Relaxed surfaces of PrCr2Si2C (P4/mmm)

Miller indices refer to the conventional cell with roughly a = 4.0 Å, c = 5.3 Å. A slab's termination, or an adsorbate's site, needn't be the most stable one. Unless it was free, the lattice is the bulk crystal's, which may come from another functional.

A (001) slab (4 C, 8 Cr, 4 Pr and 8 Si atoms), relaxed in r2SCAN:
24
Lattice="3.9975 0 0 0 7.995 0 0 0 26.6001" pbc="T T F"
Pr 0 0 7.998
Si 1.999 2.036 8.978
Si 1.999 5.959 8.978
C 0 0 10.523
Cr 0 2.02 10.523
C 0 3.997 10.487
Cr 1.999 3.997 10.506
Cr 0 5.975 10.523
Cr 1.999 0 10.597
Si 1.999 1.995 12.056
Si 1.999 6 12.056
Pr 0 0 13.295
Pr 0 3.997 13.305
Si 1.999 2.002 14.544
Si 1.999 5.993 14.544
Cr 1.999 3.997 16.003
C 0 0 16.113
Cr 1.999 0 16.094
Cr 0 1.977 16.077
C 0 3.997 16.077
Cr 0 6.018 16.077
Si 1.999 1.961 17.622
Si 1.999 6.034 17.622
Pr 0 3.997 18.602

A (001) slab (2 C, 4 Cr, 2 Pr and 4 Si atoms, net moment 0.4 μB), relaxed in r2SCAN with the first 6 atoms held:
12
Lattice="3.9975 0 0 0 3.9975 0 0 0 25.3523" pbc="T T F"
C 0 0 10.54
Cr 1.999 0 10.54
Cr 0 1.999 10.54
Si 1.999 1.999 12.052
Pr 0 0 13.3
Si 1.999 1.999 14.548
Pr 0 0 7.946
Si 1.999 1.999 8.98
C 0 0 16.039
Cr 1.999 0 16.065
Cr 0 1.999 16.065
Si 1.999 1.999 17.417

A (113) slab (14 C, 28 Cr, 14 Pr and 28 Si atoms), relaxed in r2SCAN:
84
Lattice="5.6533 0 0 0 20.2367 0 0 0 26.3546" pbc="T T F"
C 0 0.112 7.548
Si 2.827 8.534 8.125
Si 0 18.561 8.053
Pr 2.827 5.508 8.62
Pr 0 15.628 8.598
Cr 1.438 0.324 8.706
Cr 4.216 0.324 8.706
Cr 1.344 10.412 8.681
Cr 4.31 10.412 8.681
Si 0 12.56 8.877
Si 2.827 2.417 8.961
C 0 9.194 9.299
C 2.827 19.344 9.265
Si 0 6.052 9.533
Si 2.827 16.209 9.509
Pr 2.827 13.178 10.049
Pr 0 3.05 10.093
Cr 1.406 8.021 10.129
Cr 4.247 8.021 10.129
Cr 1.424 18.184 10.123
Cr 4.229 18.184 10.123
Si 2.827 10.072 10.607
Si 0 20.196 10.65
C 0 17.008 10.83
C 2.827 6.851 10.87
Si 2.827 3.672 11.107
Si 0 13.801 11.063
Pr 0 10.764 11.632
Cr 1.416 15.815 11.626
Cr 4.237 15.815 11.626
Pr 2.827 0.655 11.673
Cr 1.411 5.679 11.663
Cr 4.242 5.679 11.663
Si 2.827 17.831 12.129
Si 0 7.695 12.15
C 0 4.494 12.403
C 2.827 14.621 12.357
Si 0 1.329 12.701
Si 2.827 11.452 12.652
Cr 1.414 13.45 13.15
Cr 4.239 13.45 13.15
Cr 1.414 3.33 13.204
Cr 4.239 3.33 13.204
Pr 2.827 8.39 13.177
Pr 0 18.509 13.177
Si 2.827 5.328 13.702
Si 0 15.451 13.654
C 2.827 2.159 13.998
C 0 12.287 13.951
Si 0 9.085 14.204
Si 2.827 19.186 14.225
Cr 1.416 0.965 14.728
Cr 4.238 0.965 14.728
Pr 0 6.017 14.722
Cr 1.411 11.101 14.691
Cr 4.242 11.101 14.691
Pr 2.827 16.126 14.681
Si 2.827 13.108 15.247
Si 0 2.98 15.291
C 2.827 9.93 15.484
C 0 20.009 15.524
Si 2.827 6.708 15.747
Si 0 16.821 15.704
Cr 1.406 8.76 16.225
Cr 4.247 8.76 16.225
Cr 1.424 18.833 16.231
Cr 4.229 18.833 16.231
Pr 2.827 3.603 16.305
Pr 0 13.731 16.262
Si 2.827 0.572 16.845
Si 0 10.729 16.822
C 0 7.587 17.055
C 2.827 17.673 17.089
Si 2.827 14.363 17.393
Si 0 4.221 17.477
Cr 1.438 16.457 17.648
Cr 4.216 16.457 17.648
Cr 1.344 6.369 17.674
Cr 4.309 6.369 17.674
Pr 2.827 11.273 17.734
Pr 0 1.153 17.755
Si 2.827 8.247 18.229
Si 0 18.456 18.301
C 0 16.668 18.806
